Relaxed crystal structures

Ba2ScO2(BO3) (Pnma), relaxed in r2SCAN:
{"group": "Pnma", "cell": {"a": 5.943, "b": 14.155, "c": 5.988}, "sites": [["Ba", "8d", 0.4926, 0.1286, 0.9941], ["Sc", "4a", 0, 0, 0], ["B", "4c", 0.9543, 0.25, 0.9724], ["O", "8d", 0.2515, 0.9922, 0.2485], ["O", "8d", 0.0217, 0.1625, 0.0593], ["O", "4c", 0.7963, 0.25, 0.8053]]}

Ra2ScGaO5 (Imma), relaxed in r2SCAN:
{"group": "Imma", "cell": {"a": 5.989, "b": 15.617, "c": 6.149}, "sites": [["Ra", "8h", 0, 0.1199, 0.5054], ["Sc", "4a", 0, 0, 0], ["Ga", "4e", 0, 0.25, 0.0687], ["O", "4c", 0.25, 0.25, 0.25], ["O", "8g", 0.25, 0.0072, 0.25], ["O", "8h", 0, 0.1427, 0.949]]}

Ra2ScInO5 (Ima2), relaxed in r2SCAN:
{"group": "Ima2", "cell": {"a": 16.766, "b": 6.121, "c": 6.059}, "sites": [["Ra", "8c", 0.1106, 0.0068, 0.499], ["Sc", "4a", 0, 0, 0.0014], ["In", "4b", 0.25, 0.9448, 0.9859], ["O", "8c", 0.9944, 0.2538, 0.2502], ["O", "8c", 0.1333, 0.0418, 0.0158], ["O", "4b", 0.25, 0.8446, 0.6611]]}

Ra2ScGaO5 (P-6m2), relaxed in r2SCAN:
{"group": "P-6m2", "cell": {"a": 5.981, "c": 10.119}, "sites": [["Ra", "1c", "1/3", "2/3", 0], ["Ra", "1f", "2/3", "1/3", 0.5], ["Ra", "2g", 0, 0, 0.198], ["Sc", "2i", "2/3", "1/3", 0.1394], ["Ga", "2h", "1/3", "2/3", 0.3218], ["O", "3j", 0.82, 0.18, 0], ["O", "6n", 0.5007, 0.4993, 0.2606], ["O", "1d", "1/3", "2/3", 0.5]]}

Ra2ScGaO5 (P63/mmc), relaxed in r2SCAN:
{"group": "P6_3/mmc", "cell": {"a": 5.931, "c": 19.987}, "sites": [["Ra", "2a", 0, 0, 0], ["Ra", "4f", "1/3", "2/3", 0.1096], ["Ra", "2d", "1/3", "2/3", 0.75], ["Sc", "4f", "1/3", "2/3", 0.9383], ["Ga", "4e", 0, 0, 0.1596], ["O", "6g", 0.5, 0, 0], ["O", "12k", 0.8311, 0.6622, 0.1291], ["O", "2b", 0, 0, 0.25]]}

Ba2ScGaO5 (P63/mmc), relaxed in r2SCAN:
{"group": "P6_3/mmc", "cell": {"a": 5.862, "c": 19.849}, "sites": [["Ba", "2a", 0, 0, 0], ["Ba", "4f", "1/3", "2/3", 0.1057], ["Ba", "2d", "1/3", "2/3", 0.75], ["Sc", "4f", "1/3", "2/3", 0.9373], ["Ga", "4e", 0, 0, 0.1597], ["O", "6g", 0.5, 0, 0], ["O", "12k", 0.8301, 0.6602, 0.1294], ["O", "2b", 0, 0, 0.25]]}
